Relaxed structures: amorphous Fe73B15Co12

A learned potential made each cell by melting and quenching, and DFT then relaxed it at 0 K.

A cell of the glass, with its volume free (B14Co12Fe71), relaxed in r2SCAN:
97
Lattice="10.1869 0 0 0 10.1869 0 0 0 10.1869" pbc="T T T"
Fe 0.42 0.135 0.126
Fe 2.76 0.665 0.139
Co 5.348 7.461 0.096
Fe 5.463 9.974 0.211
Fe 2.475 3.377 0.461
Fe 4.553 4.749 0.658
Fe 9.198 6.755 0.715
Fe 4.76 2.14 0.813
B 9.344 8.828 0.802
Fe 10.132 4.159 1.017
Fe 6.882 5.742 1.009
B 7.992 3.724 1.076
Fe 1.919 6.035 1.113
Co 3.167 8.422 1.126
B 3.878 6.578 1.286
Fe 7.008 1.381 1.438
Fe 7.202 8.502 1.427
Fe 0.777 2.013 1.941
B 1.858 10.183 1.863
Fe 0.904 8.409 1.989
Co 9.125 0.303 2.071
B 4.036 3.371 2.225
Fe 6.262 3.707 2.343
Fe 3.022 1.602 2.491
Fe 5.134 7.548 2.564
Fe 5.216 10.011 2.618
Fe 2.098 4.277 2.73
B 7.739 6.785 2.66
Fe 8.339 4.83 2.777
Fe 0.141 6.098 2.781
Fe 8.731 2.487 2.889
Fe 4.355 5.242 2.975
Fe 9.003 8.379 2.998
B 0.121 3.92 3.147
Co 3.138 9.224 3.293
Fe 2.526 6.863 3.369
Fe 5.356 1.985 3.587
Fe 1.022 0.19 3.82
Fe 7.341 0.402 3.898
B 3.502 3.094 3.965
Fe 6.434 5.701 4.127
Fe 6.808 8.209 4.094
B 9.277 10.045 4.349
Fe 1.357 2.658 4.358
Fe 3.444 0.963 4.708
Fe 8.612 6.466 4.699
Fe 0.507 7.793 4.667
Fe 4.391 7.151 4.834
Co 5.256 3.863 5.044
Fe 9.179 4.03 4.966
Fe 3.126 4.866 5.03
Fe 0.871 5.394 4.983
Fe 7.297 2.69 5.143
B 8.622 8.603 5.063
Co 5.084 9.358 5.251
Co 9.467 1.6 5.447
Fe 2.388 8.95 5.506
B 2.336 6.801 5.597
Fe 1.57 1.059 6.22
Fe 5.668 1.262 6.16
Fe 10.158 9.505 6.277
Fe 3.514 2.791 6.396
Fe 7.765 10.137 6.409
Fe 7.324 5.186 6.537
Fe 6.269 7.439 6.456
Fe 0.857 3.333 6.59
Fe 4.652 5.501 6.812
Fe 8.679 7.54 6.83
Fe 3.71 0.187 7.031
Fe 9.73 5.352 7.101
Fe 3.612 7.746 7.108
Co 2.217 5.202 7.239
Fe 1.033 7.373 7.273
Fe 8.483 3.139 7.414
Fe 5.938 3.371 7.38
Fe 5.894 9.359 7.979
Fe 9.862 1.162 8.054
Fe 1.679 9.638 8.093
Co 7.114 1.356 8.279
B 5.218 7.302 8.288
Fe 2.207 2.041 8.394
Fe 4.722 1.555 8.645
Fe 9.472 8.91 8.613
Fe 3.875 3.938 8.667
B 9.566 6.831 8.71
Co 0.338 3.511 8.782
Fe 5.947 5.441 8.812
Fe 7.405 7.391 8.975
Co 3.749 8.962 9.115
Fe 0.935 5.603 9.235
Co 3.414 6.378 9.225
Fe 8.464 4.904 9.278
Fe 6.53 3.293 9.836
Fe 1.17 7.93 9.823
Fe 8 10.116 9.922
B 0.879 2.126 10.07
Fe 8.908 2.223 10.175

A cell of the glass, with its volume free (B16Co12Fe75), relaxed in r2SCAN:
103
Lattice="10.3776 0 0 0 10.3776 0 0 0 10.3776" pbc="T T T"
Fe 9.376 6.427 0.31
Co 7.749 0.159 0.535
Fe 3.427 9.894 0.539
Fe 5.99 4.09 0.639
B 10.175 4.368 0.61
Fe 3.238 3.437 0.718
Fe 5.695 8.529 0.698
B 1.385 9.279 0.739
Fe 5.397 1.054 1.092
Co 1.539 1.281 1.055
Fe 1.426 5.594 1.105
Fe 6.874 6.564 1.24
Fe 9.393 2.36 1.29
Fe 10.073 10.364 1.474
Fe 8.348 4.571 1.562
Fe 2.815 7.737 1.555
Fe 4.412 5.912 1.676
Fe 0.26 7.79 1.801
Fe 8.18 8.584 1.858
Fe 7.052 2.362 2.229
B 6.644 10.153 2.199
Fe 0.97 3.619 2.257
B 2.977 4.442 2.442
Fe 3.334 1.271 2.478
Fe 4.725 3.208 2.568
Fe 4.632 9.223 2.628
B 8.067 6.449 2.835
Fe 1.879 9.667 2.811
Fe 6.462 4.914 3
Co 9.956 5.697 3.02
B 9.817 9.183 3.099
Fe 8.552 0.664 3.286
Fe 0.589 1.671 3.318
Fe 1.877 5.789 3.461
Fe 6.072 7.267 3.461
Fe 5.518 0.9 3.65
Fe 8.763 3.306 3.654
Co 4.208 5.176 3.977
Co 0.957 7.875 4.034
Co 8.877 7.751 4.131
Fe 6.989 9.46 4.132
B 3.613 10.113 4.101
Fe 2.726 3.16 4.19
Fe 3.414 7.586 4.176
B 2.301 0.843 4.267
Fe 5.874 3.404 4.735
Fe 0.187 10.186 4.665
Fe 0.467 3.922 4.889
Fe 7.959 5.431 4.88
Fe 4.952 8.979 5.268
Fe 7.071 1.494 5.35
Fe 9.492 1.883 5.448
Fe 0.02 6.146 5.533
Fe 4.07 1.269 5.578
B 7.965 3.393 5.646
Fe 5.48 6.03 5.71
Fe 2.312 9.598 5.719
Co 1.409 1.687 5.754
Fe 2.628 5.459 5.791
Fe 7.221 7.726 5.786
B 1.777 7.503 5.875
Fe 8.531 10.026 5.979
Fe 10.192 8.335 6.165
B 2.01 3.487 6.311
Fe 4.162 3.66 6.379
Fe 3.638 7.706 6.739
Fe 6.312 10 6.798
B 0.892 4.768 6.938
Fe 9.135 4.557 6.964
Fe 6.572 3.918 7.082
Fe 0.106 0.388 7.334
Fe 8.25 2.066 7.499
B 7.875 8.407 7.53
Fe 5.461 1.712 7.57
Fe 2.712 1.777 7.675
Fe 0.313 2.856 7.655
Fe 7.313 6.155 7.729
Co 4.391 5.746 7.758
Fe 1.896 6.472 7.826
Fe 1.44 8.768 7.814
Fe 3.849 10.01 7.751
B 9.448 9.049 7.921
Co 5.731 8.046 7.982
Co 2.503 4.099 8.191
Fe 9.633 6.971 8.193
Co 7.975 10.326 8.518
Fe 4.755 3.681 8.9
B 6.702 4.465 9.049
Fe 0.42 5.14 9.085
Fe 3.652 7.981 9.248
Fe 1.614 0.179 9.391
Fe 8.755 3.899 9.405
Fe 5.695 10.19 9.358
Fe 9.649 1.367 9.533
Fe 6.937 2.196 9.605
Fe 3.862 1.578 9.725
Fe 5.573 6.24 9.679
Fe 7.646 8.007 9.653
Fe 3.168 5.625 9.909
Co 1.336 7.463 9.913
Fe 9.924 9.074 9.887
Fe 1.095 3.027 10.009
B 7.574 5.621 9.976

A cell of the glass, with its volume free (B14Co12Fe71), relaxed in r2SCAN:
97
Lattice="10.1841 0 0 0 10.1841 0 0 0 10.1841" pbc="T T T"
Fe 3.063 7.038 0.048
B 5.845 1.783 0.091
Fe 7.644 3.079 0.089
Co 1.322 5.301 0.083
Fe 7.532 7.845 0.057
Fe 9.822 9.535 0.057
B 2.205 3.647 0.622
Fe 1.495 1.467 0.708
Fe 0.014 3.272 0.677
Fe 4.886 8.748 0.738
Fe 4.06 4.878 0.929
Fe 9.168 5.493 0.938
Fe 0.888 7.522 0.903
Co 8.84 1.22 1.174
B 8.026 9.491 1.256
Fe 3.815 0.755 1.518
Fe 6.571 5.377 1.54
Fe 5.664 3.038 1.74
Fe 6.329 0.453 1.806
Co 9.075 7.728 1.985
Co 8.271 3.559 2.239
Fe 0.772 9.9 2.209
Fe 2.338 5.951 2.304
Fe 4.659 6.944 2.257
Fe 2.637 8.425 2.28
Co 6.732 8.204 2.422
Fe 2.792 3.229 2.496
Fe 0.471 4.538 2.723
Fe 0.054 2.111 2.807
Co 8.584 9.767 3.199
Fe 8.444 5.69 3.256
Fe 4.463 4.827 3.436
Fe 4.408 9.38 3.372
Fe 2.426 1.138 3.55
Fe 7.661 1.703 3.53
B 6.415 6.278 3.522
Fe 5.05 1.742 3.558
Fe 6.556 3.958 4.125
Fe 0.313 8.295 4.066
B 2.323 4.808 4.168
B 5.726 7.845 4.18
Fe 3.13 6.99 4.378
Fe 6.391 9.89 4.413
Co 0.107 0.647 4.529
Fe 8.032 7.659 4.541
Fe 8.895 3.536 4.641
Fe 0.341 5.967 4.624
Fe 1.053 3.161 4.753
Co 2.337 9.422 4.794
Fe 3.53 2.95 4.907
Fe 5.477 6.205 5.34
B 3.633 5.041 5.357
Fe 4.217 0.687 5.542
Fe 7.763 5.544 5.666
Fe 6.556 1.87 5.78
B 2.003 5.708 5.816
B 6.486 8.3 5.791
Fe 8.285 9.768 5.758
Fe 4.447 8.469 5.867
Fe 1.82 1.453 6.175
Fe 9.305 1.768 6.324
Fe 5.124 3.91 6.432
Co 2.022 7.711 6.402
Fe 0.529 9.529 6.37
Fe 10.028 4.677 6.487
Fe 9.587 7.348 6.578
Fe 2.336 3.925 6.804
Fe 3.771 6.192 7.05
Fe 6.063 9.84 7.204
Fe 7.71 3.595 7.325
B 0.481 2.76 7.366
Fe 2.919 9.886 7.433
B 7.734 0.949 7.483
Fe 3.867 2.126 7.614
Co 6.149 5.547 7.636
B 8.437 5.762 7.613
Fe 7.228 7.637 7.636
Fe 1.441 5.976 8.005
Fe 8.946 9.456 8.053
Fe 6.136 2.002 8.246
Fe 4.133 8.158 8.347
Fe 0.915 0.685 8.412
Fe 1.144 8.35 8.497
Fe 9.657 4.291 8.792
Co 3.479 4.699 8.8
Fe 9.166 1.827 8.887
Fe 1.699 2.979 8.913
Fe 9.503 6.934 9.086
B 5.998 8.692 9.055
B 2.807 1.087 9.187
Fe 4.734 0.274 9.294
Fe 5.644 4.001 9.396
Co 7.589 5.47 9.429
Fe 7.243 0.157 9.628
Fe 5.406 6.586 9.731
Fe 3.853 2.561 10.163
Fe 2.432 9.447 10.171

A cell of the glass, with its volume free (B16Co12Fe75), relaxed in r2SCAN:
103
Lattice="10.3777 0 0 0 10.3777 0 0 0 10.3777" pbc="T T T"
B 9.433 0.44 0.13
Co 2.765 9.997 0.061
Fe 8.431 8.969 0.199
Fe 1.091 1.327 0.315
Fe 5.429 0.392 0.379
B 6.967 2.14 0.597
Fe 10.262 4.281 0.563
Fe 6.193 8.009 0.606
Fe 1.932 5.729 0.654
Fe 4.03 6.886 0.68
Fe 7.309 4.195 0.802
Fe 9.05 2.218 1.044
Fe 2.47 3.397 0.996
B 5.833 5.826 1.227
Co 8.123 6.422 1.21
Fe 1.448 8.165 1.223
B 9.696 8.128 1.517
Fe 5.129 2.832 1.577
Fe 7.52 0.41 1.767
Fe 3.199 1.169 1.779
Fe 4.022 9.03 1.869
Fe 9.922 10.227 1.991
B 6.003 9.436 2.174
Fe 0.004 6.318 2.264
Fe 3.983 5.039 2.429
Fe 0.805 2.071 2.538
Fe 7.875 8.445 2.537
Co 8.991 4.218 2.712
Fe 1.37 4.532 2.776
Fe 5.527 7.257 2.785
Fe 1.795 9.891 2.799
B 9.124 1.509 2.998
Fe 7.211 2.583 2.975
Fe 6.628 5.111 3.038
Fe 2.544 7.08 3.085
Fe 5.203 0.893 3.246
Co 3.207 2.855 3.415
Fe 10.137 8.458 3.565
Fe 8.651 6.466 3.919
Fe 8.198 0.042 4.194
Fe 6.072 9.263 4.245
Fe 3.74 8.986 4.319
Fe 5.104 3.782 4.412
B 7.994 8.418 4.534
Fe 0.075 0.482 4.589
Fe 1.114 2.922 4.644
Fe 2.53 0.855 4.659
Fe 2.622 5.014 4.689
Fe 10.03 4.684 4.787
Fe 4.665 6.191 4.767
B 4.455 1.908 4.873
Fe 8.962 2.451 4.883
Co 1.475 8.88 5.048
Fe 0.808 6.674 5.083
Fe 6.602 1.559 5.225
Fe 7.458 4.351 5.238
B 2.915 7.315 5.27
Fe 6.909 6.889 5.383
Fe 9.41 8.455 5.922
Fe 4.588 0.309 6.104
Fe 3.057 2.653 6.207
B 3.895 4.555 6.216
Fe 5.001 8.062 6.39
Fe 7.047 9.399 6.419
Fe 0.619 1.951 6.636
Fe 8.715 0.732 6.722
Fe 5.434 3.083 6.7
Fe 1.348 4.506 6.665
B 7.531 2.609 6.792
Fe 9.349 6.091 6.783
Fe 2.922 8.922 6.819
Co 5.389 5.594 7.034
Fe 0.609 10.015 7.025
Fe 9.404 3.611 7.119
Fe 2.992 6.295 7.103
Co 7.263 7.117 7.63
Co 0.783 7.75 7.603
Co 6.293 0.927 7.7
Fe 7.229 4.521 7.703
B 4.29 1.794 7.86
Fe 2.296 1.124 8.1
Fe 8.934 8.729 8.239
Fe 3.421 3.93 8.259
B 2.036 9.536 8.517
Fe 4.226 10.039 8.491
Fe 9.954 1.287 8.711
Co 1.005 5.585 8.661
Fe 4.734 7.286 8.654
Fe 6.427 9.072 8.885
Fe 1.117 3.206 8.99
Co 8.849 5.459 9.118
Fe 5.847 2.809 9.236
B 3.146 5.817 9.231
Fe 8.337 3.079 9.309
Fe 2.444 7.737 9.322
Fe 7.646 0.736 9.535
Co 6.401 5.839 9.627
B 7.85 7.305 9.592
Fe 0.434 9.475 9.744
Fe 3.643 2.011 9.871
Fe 10.166 7.073 10.103
B 4.449 8.801 10.145
Fe 4.473 4.595 10.359
